Relaxed structures: amorphous Si55B24P21 oxide

A learned potential made each cell by melting and quenching, and DFT then relaxed it at 0 K.

A cell of the glass, with its volume free (B9O69P7Si19), relaxed in r2SCAN+rVV10:
104
Lattice="11.1443 0 0 0 11.1443 0 0 0 11.1443" pbc="T T T"
O 9.856 9.833 0.119
P 7.625 1.589 0.184
O 8.464 2.775 0.184
O 11.136 4.769 0.244
Si 3.466 9.902 0.216
O 0.653 7.35 0.319
O 4.674 8.819 0.306
O 10.802 1.012 0.829
O 7.247 8.117 0.896
O 4.715 5.634 0.96
Si 10.975 6.18 1.052
O 9.418 6.561 1.113
O 7.643 0.629 1.36
Si 10.429 10.671 1.405
O 3 10.27 1.723
Si 8.08 7.097 1.836
O 0.652 9.968 1.929
O 7.124 5.796 2.085
Si 5.67 5.175 2.266
O 5.608 3.581 2.395
O 0.505 5.886 2.489
B 1.887 10.041 2.473
O 9.403 10.689 2.609
B 8.169 0.291 2.734
O 8.542 7.868 3.16
O 5.491 1.111 3.269
O 4.997 8.25 3.301
O 2.812 6.946 3.351
O 7.181 10.603 3.401
O 8.427 1.506 3.546
Si 5.169 2.623 3.646
O 4.908 5.725 3.578
Si 1.289 6.487 3.751
O 2.082 9.83 3.836
O 3.563 2.785 3.869
P 4.272 7.132 3.888
B 6.15 0.101 3.954
O 0.517 7.88 4.108
B 8.557 7.78 4.514
O 1.444 2.059 4.614
B 2.787 2.171 4.805
O 1.333 5.427 4.939
P 1.165 9.099 4.898
O 5.968 3.177 4.95
Si 8.964 1.402 5.054
O 7.98 6.678 5.085
O 11.111 10.062 5.077
O 10.325 2.211 5.33
O 9.154 8.695 5.306
B 9.747 9.916 5.275
O 5.762 11.065 5.257
O 4.182 7.068 5.431
B 0.487 2.5 5.495
O 9.057 11.023 5.586
O 3.438 1.676 5.933
O 7.821 1.97 6.093
O 1.906 8.659 6.07
O 7.738 4.363 6.156
P 6.801 3.111 6.279
O 0.884 3.386 6.481
Si 1.19 4.965 6.491
Si 7.698 5.952 6.488
O 5.736 8.846 6.659
Si 5.554 10.443 6.695
Si 5.052 7.412 6.773
O 1.551 0.339 7.015
O 6.22 6.323 6.994
P 2.945 0.742 7.11
O 11.049 5.761 7.079
O 4.002 10.737 7.137
O 2.585 5.332 7.231
O 5.997 3.037 7.492
O 8.795 6.225 7.637
O 6.567 11.024 7.815
B 10.012 5.694 7.943
O 4.067 7.311 8.026
O 3.303 1.562 8.389
Si 2.982 6.21 8.516
O 8.856 9.899 8.722
Si 7.419 10.545 9.09
O 10.108 5.09 9.19
O 1.79 7.016 9.162
O 1.431 4.388 9.332
O 11.114 8.752 9.275
O 10.891 0.273 9.45
Si 10.164 9.989 9.664
O 3.84 5.474 9.756
O 6.575 9.36 9.804
O 10.725 2.822 9.936
P 0.093 4.276 9.918
Si 3.251 1.468 10.009
O 7.798 0.653 10.055
Si 1.169 8.109 10.132
O 5.922 6.795 10.256
O 3.924 0.087 10.547
Si 0.176 1.415 10.5
O 4.054 2.799 10.477
O 5.926 4.272 10.454
O 1.772 1.562 10.592
P 5.09 5.559 10.602
O 2.235 9.234 10.559
B 5.375 2.974 10.665
Si 6.117 8.344 10.937
O 6.088 1.942 11.132

A cell of the glass, with its volume free (B9O69P7Si19), relaxed in r2SCAN+rVV10:
104
Lattice="11.3122 0 0 0 11.3122 0 0 0 11.3122" pbc="T T T"
P 9.245 9.391 0.049
O 1.383 10.553 0.077
O 0.082 1.535 0.16
Si 0.098 3.155 0.275
O 9.537 5.975 0.378
O 3.506 9.262 0.426
O 10.192 10.511 0.416
O 4.844 2.872 0.465
B 4.652 1.544 0.729
Si 5.041 8.906 0.662
Si 0.227 0.07 0.778
B 6.179 6.484 0.759
O 8.613 3.798 1.056
O 5.212 7.368 1.137
O 11.111 7.576 1.176
O 8.549 8.975 1.356
O 1.752 5.951 1.476
O 6.383 5.39 1.601
O 10.936 3.658 1.731
O 5.659 9.748 1.904
O 4.284 1.114 1.977
P 0.837 6.895 2.083
B 9.545 3.575 2.182
O 0.321 0.141 2.387
O 9.276 2.357 2.834
O 1.449 8.097 2.9
Si 8.869 8.866 2.951
P 6.014 5.044 3.071
O 8.966 7.245 3.123
O 9.258 4.745 3.167
O 4.452 5.248 3.216
O 11.249 6.229 3.29
O 10.229 9.522 3.435
O 6.496 3.753 3.523
Si 6.037 9.814 3.477
Si 4.274 0.81 3.562
P 9.764 6.048 3.648
O 7.632 9.547 3.681
Si 10.938 10.958 3.77
O 6.588 6.294 3.888
O 3.081 11.082 3.935
O 5.637 11.303 3.973
B 9.371 1.933 4.098
B 2.133 7.772 4.083
O 9.826 0.653 4.346
O 2.379 6.458 4.289
O 4.027 2.146 4.439
O 5.379 8.617 4.371
Si 3.635 5.525 4.616
O 0.718 10.721 4.923
Si 5.88 7.221 5.048
O 2.466 8.73 4.95
Si 2.277 10.333 5.117
O 9.058 2.724 5.193
O 9.591 6.172 5.172
B 3.198 2.817 5.29
O 3.141 4.178 5.303
O 4.625 6.365 5.59
O 2.373 2.169 6.165
O 6.93 7.451 6.229
Si 9.66 2.962 6.65
O 2.787 10.634 6.61
O 11.14 2.374 6.737
P 10.098 5.991 6.704
O 0.203 6.244 6.835
O 9.585 4.556 7.018
Si 1.309 2.333 7.386
O 9.147 6.949 7.456
Si 7.538 7.287 7.717
O 8.735 2.306 7.851
Si 2.776 11.256 8.1
O 4.149 0.754 8.347
O 1.524 0.974 8.254
O 1.393 3.639 8.322
O 9.694 0.038 8.427
O 7.403 8.745 8.403
O 6.872 6.17 8.604
P 8.998 1.216 8.925
O 6.465 11.143 9.003
O 2.75 10.105 9.222
O 5.897 2.39 9.409
Si 5.313 0.891 9.45
O 3.618 3.58 9.552
Si 2.158 4.224 9.633
O 2.233 5.842 9.612
Si 6.899 9.7 9.573
B 6.873 5.667 9.957
O 8.071 4.721 10.051
B 1.349 6.77 10.086
O 5.686 4.935 10.249
O 8.551 1.557 10.26
Si 5.059 3.5 10.266
O 0.065 6.393 10.325
O 1.7 8.064 10.321
O 10.28 3.797 10.537
O 8.192 10.045 10.508
O 9.818 8.195 10.642
O 5.767 9.154 10.552
Si 2.339 9.482 10.651
O 4.79 0.618 10.997
O 1.496 3.662 11.009
O 6.969 6.693 10.989
P 9.088 4.597 11.149
B 10.501 6.977 11.237

A cell of the glass, with its volume free (B7O64P7Si18), relaxed in r2SCAN+rVV10:
96
Lattice="11.5141 0 0 0 11.5141 0 0 0 11.5141" pbc="T T T"
O 0.539 2.368 0.262
O 4.816 4.54 0.321
O 10.469 0.221 0.583
O 9.312 8.499 0.785
O 8.035 10.722 0.782
O 10.39 6.207 0.921
O 4.502 1.971 0.974
Si 3.594 0.659 1.313
Si 4.205 3.516 1.388
Si 9.129 0.154 1.474
O 2.588 3.759 1.454
Si 1.425 2.646 1.608
P 9.656 7.239 1.626
O 8.597 1.658 1.677
O 2.189 1.242 1.895
O 8.244 6.75 2.236
O 4.219 11.18 2.435
O 8.513 4.192 2.519
O 0.357 3.118 2.763
O 4.958 3.748 2.802
O 10.37 7.847 2.894
Si 8.468 2.643 2.954
O 9.526 11.021 2.951
O 0.001 0.913 3.272
B 11.053 2.214 3.354
Si 8.291 5.542 3.364
O 0.298 9.943 3.537
B 4.493 0.076 3.715
O 7.077 2.293 3.68
P 10.909 11.061 3.691
O 9.805 2.436 3.878
Si 5.508 2.705 3.918
O 4.581 1.42 3.96
O 6.974 5.304 4.274
O 9.451 6.017 4.415
Si 9.863 7.601 4.434
O 8.597 8.593 4.668
O 4.686 10.719 4.725
O 10.507 11.308 5.238
O 5.498 3.434 5.357
B 7.511 8.524 5.503
O 10.876 7.934 5.642
Si 6.56 4.58 5.66
O 6.75 9.609 5.679
O 1.322 0.809 5.799
O 7.267 7.321 6.105
Si 5.503 10.54 6.105
P 0.21 0.015 6.276
O 7.939 3.87 6.324
O 2.067 6.631 6.296
O 6.196 0.371 6.717
O 0.566 10.08 6.732
O 5.963 5.526 6.798
B 6.284 6.857 6.951
Si 11.224 8.714 6.99
O 4.515 9.882 7.181
O 3.172 3.073 7.374
O 10.935 0.622 7.486
O 9.797 3.026 7.709
P 8.294 3.384 7.739
P 1.938 7.035 7.681
O 9.874 9.246 7.765
O 5.701 7.527 7.93
O 0.549 7.773 7.998
O 8.424 11.259 8.033
O 7.48 2.173 8.115
Si 6.89 0.577 8.185
O 2.998 7.982 8.237
O 0.84 2.67 8.332
Si 10.904 1.992 8.365
O 7.537 8.975 8.445
P 2.412 2.742 8.559
Si 3.931 9.281 8.557
P 8.734 9.873 8.59
O 8.124 4.549 8.716
O 1.881 5.86 8.73
O 2.838 10.341 9.108
O 2.815 1.447 9.308
B 2.817 5.148 9.429
B 7.054 5.243 9.392
Si 6.409 8.08 9.395
O 6.179 0.161 9.473
O 7.155 6.555 9.593
O 2.527 3.813 9.715
O 4.984 8.876 9.705
O 10.427 1.641 9.854
O 6.057 4.46 9.854
O 3.987 5.639 9.886
Si 2.524 0.033 10.084
O 9.188 9.913 10.064
O 0.931 0.081 10.411
B 4.938 4.869 10.536
O 7.055 8.588 10.893
Si 11.366 1.08 11.075
Si 8.293 9.397 11.404
O 3.348 11.391 11.447

A cell of the glass, with its volume free (B9O67P7Si18), relaxed in r2SCAN+rVV10:
101
Lattice="11.2991 0 0 0 11.2991 0 0 0 11.2991" pbc="T T T"
O 3.855 9.719 0.11
O 2.161 0.375 0.207
O 7.956 3.123 0.241
O 10.451 4.924 0.287
Si 2.265 10.03 0.362
O 0.226 7.412 0.574
B 8.922 2.287 0.676
O 2.219 4.899 0.917
O 6.312 10.635 0.971
P 8.098 7.022 1.19
O 3.317 2.368 1.251
O 7.077 5.837 1.315
Si 10.817 6.144 1.287
O 7.531 8.299 1.582
Si 3.349 3.943 1.666
O 4.846 4.531 1.732
O 1.812 9.652 1.854
O 8.986 1.908 1.957
O 9.387 6.596 1.979
B 1.626 4.95 2.199
Si 5.76 5.738 2.307
O 4.989 7.147 2.441
O 0.454 5.564 2.477
Si 6.785 10.592 2.529
O 6.716 0.888 2.954
B 2.118 8.962 2.97
O 8.334 10.248 3.035
O 2.458 4.225 3.051
Si 8.021 1.801 3.251
O 5.798 9.618 3.298
Si 4.873 8.34 3.545
O 3.375 8.906 3.469
O 1.122 8.296 3.643
O 7.688 3.23 3.848
O 6.307 5.408 3.775
O 10.684 10.377 4.002
P 9.298 10.735 4.174
O 8.983 0.98 4.299
Si 7.085 4.418 4.762
O 5.182 7.744 5.013
O 2.198 6.7 5.179
P 1.144 7.906 5.166
O 1.754 1.973 5.455
O 8.269 5.268 5.502
O 8.688 10.207 5.573
O 3.244 10.995 5.61
O 11.142 7.608 5.719
O 6.024 3.808 5.802
O 6.213 10.774 5.843
O 1.899 9.071 5.897
O 3.407 4.422 5.995
B 3.082 9.748 6.125
Si 2.938 1.124 6.249
B 9.207 4.651 6.291
O 9.03 3.292 6.413
P 7.526 10.852 6.449
O 4.271 1.997 6.493
Si 2.766 5.835 6.452
O 10.671 1.167 6.563
Si 4.647 3.559 6.582
Si 4.917 7.87 6.603
O 7.983 1.012 6.779
Si 0.82 1.856 6.813
O 10.234 5.281 6.895
O 4.072 9.211 6.892
Si 9.321 1.882 7.067
O 4.007 6.633 7.112
O 6.336 7.837 7.389
O 0.512 3.265 7.513
O 1.544 5.66 7.48
O 1.959 0.949 7.583
Si 0.209 4.822 7.793
O 7.72 10.153 7.826
B 7.178 6.94 7.959
O 4.901 3.991 8.141
O 6.806 5.599 8.058
O 8.408 7.306 8.432
O 9.443 2.077 8.692
P 5.767 4.922 9.039
O 11.176 5.041 9.358
Si 7.434 10.394 9.409
O 10.486 11.175 9.47
O 5.866 10.35 9.743
P 9.565 0.954 9.781
O 6.626 3.86 9.813
O 8.931 4.461 9.804
Si 9.018 7.92 9.786
O 10.614 8.119 9.801
O 8.038 0.53 9.919
O 5.071 5.856 9.909
O 2.73 2.439 10.088
B 10.194 4.788 10.249
O 8.254 9.27 10.177
B 7.868 3.85 10.387
O 1.274 9.198 10.68
B 0.28 8.254 10.783
O 4.547 0.901 11.038
O 8.566 6.897 10.999
O 9.856 1.735 11.096
P 3.135 1.577 11.18
Si 5.143 10.679 11.159
